Relaxed crystal structures

Sr3Cu2In3 (C2/m), relaxed in r2SCAN:
{"group": "C2/m", "cell": {"a": 18.318, "b": 4.394, "c": 5.676, "beta": 100.16}, "sites": [["Sr", "2a", 0, 0, 0], ["Sr", "4i", 0.1563, 0, 0.5709], ["Cu", "4i", 0.2267, 0, 0.0856], ["In", "2d", 0, 0.5, 0.5], ["In", "4i", 0.3533, 0, 0.9217]]}

SrCu9In2 (P4/mbm), relaxed in r2SCAN:
{"group": "P4/mbm", "cell": {"a": 8.457, "c": 5.032}, "sites": [["Sr", "2a", 0, 0, 0], ["In", "4g", 0.623, 0.123, 0], ["Cu", "2c", 0, 0.5, 0.5], ["Cu", "8k", 0.1758, 0.6758, 0.2487], ["Cu", "8j", 0.0672, 0.2104, 0.5]]}

SrCuIn (Pnma), relaxed in r2SCAN:
{"group": "Pnma", "cell": {"a": 7.558, "b": 4.673, "c": 8.352}, "sites": [["Sr", "4c", 0.0314, 0.25, 0.678], ["Cu", "4c", 0.2924, 0.25, 0.3794], ["In", "4c", 0.1481, 0.25, 0.0633]]}

Sr5In3 (I4/mcm), relaxed in r2SCAN:
{"group": "I4/mcm", "cell": {"a": 8.778, "c": 16.51}, "sites": [["Sr", "4c", 0, 0, 0], ["Sr", "16l", 0.1772, 0.6772, 0.1446], ["In", "4a", 0, 0, 0.25], ["In", "8h", 0.3865, 0.8865, 0]]}

Sr5CuIn2 (Ima2), relaxed in r2SCAN:
{"group": "Ima2", "cell": {"a": 17.144, "b": 8.347, "c": 8.375}, "sites": [["Sr", "4b", 0.25, 0.0109, 0], ["Sr", "8c", 0.395, 0.6826, 0.1835], ["Sr", "8c", 0.3969, 0.3214, 0.8222], ["In", "4a", 0, 0, 0.0002], ["In", "4b", 0.25, 0.5993, 0.9024], ["Cu", "4b", 0.25, 0.3841, 0.1227]]}

Sr5In4 (Pnma), relaxed in r2SCAN:
{"group": "Pnma", "cell": {"a": 8.891, "b": 17.402, "c": 8.998}, "sites": [["Sr", "4c", 0.3594, 0.25, 0.0061], ["Sr", "8d", 0.0404, 0.1006, 0.1812], ["Sr", "8d", 0.3142, 0.88, 0.1805], ["In", "4c", 0.2549, 0.25, 0.3794], ["In", "4c", 0.975, 0.25, 0.8939], ["In", "8d", 0.1363, 0.9556, 0.4798]]}

Sr5In4 (C2/m), relaxed in r2SCAN:
{"group": "C2/m", "cell": {"a": 11.989, "b": 5.211, "c": 11.819, "beta": 113.89}, "sites": [["Sr", "2a", 0, 0, 0], ["Sr", "4i", 0.1036, 0, 0.3981], ["Sr", "4i", 0.2493, 0, 0.8284], ["In", "4i", 0.3884, 0, 0.3819], ["In", "4i", 0.4435, 0, 0.1649]]}

Sr19In13 (P4/m), relaxed in r2SCAN:
{"group": "P4/m", "cell": {"a": 8.69, "c": 16.564}, "sites": [["In", "1a", 0, 0, 0], ["Sr", "1c", 0.5, 0.5, 0], ["Sr", "1b", 0, 0, 0.5], ["Sr", "1d", 0.5, 0.5, 0.5], ["Sr", "8l", 0.1666, 0.6945, 0.1386], ["Sr", "8l", 0.6749, 0.1781, 0.3532], ["In", "2g", 0, 0, 0.2585], ["In", "2h", 0.5, 0.5, 0.2452], ["In", "4j", 0.3896, 0.8779, 0], ["In", "4k", 0.885, 0.3867, 0.5]]}

Sr19CuIn12 (Pm), relaxed in r2SCAN:
{"group": "Pm", "cell": {"a": 8.741, "b": 16.378, "c": 8.616, "beta": 90.17}, "sites": [["In", "1a", 0.01, 0, 0.995], ["Sr", "1a", 0.527, 0, 0.4922], ["Cu", "1a", 0.4434, 0, 0.8743], ["In", "1a", 0.6444, 0, 0.1042], ["In", "1a", 0.1503, 0, 0.3824], ["In", "1a", 0.9032, 0, 0.5958], ["Sr", "2c", 0.1993, 0.1306, 0.6972], ["Sr", "2c", 0.8603, 0.1402, 0.297], ["Sr", "2c", 0.3351, 0.131, 0.1461], ["Sr", "2c", 0.7209, 0.1381, 0.8214], ["In", "2c", 0.0295, 0.2572, -0.0102], ["In", "2c", 0.526, 0.2418, 0.4914], ["Sr", "2c", 0.6992, 0.3519, 0.1647], ["Sr", "2c", 0.3511, 0.3513, 0.8087], ["Sr", "2c", 0.8491, 0.3521, 0.6626], ["Sr", "2c", 0.2065, 0.3498, 0.3153], ["Sr", "1b", 0.0263, 0.5, -0.0106], ["Sr", "1b", 0.5259, 0.5, 0.4884], ["In", "1b", 0.9093, 0.5, 0.3754], ["In", "1b", 0.1434, 0.5, 0.6003], ["In", "1b", 0.6413, 0.5, 0.8729], ["In", "1b", 0.4102, 0.5, 0.1018]]}
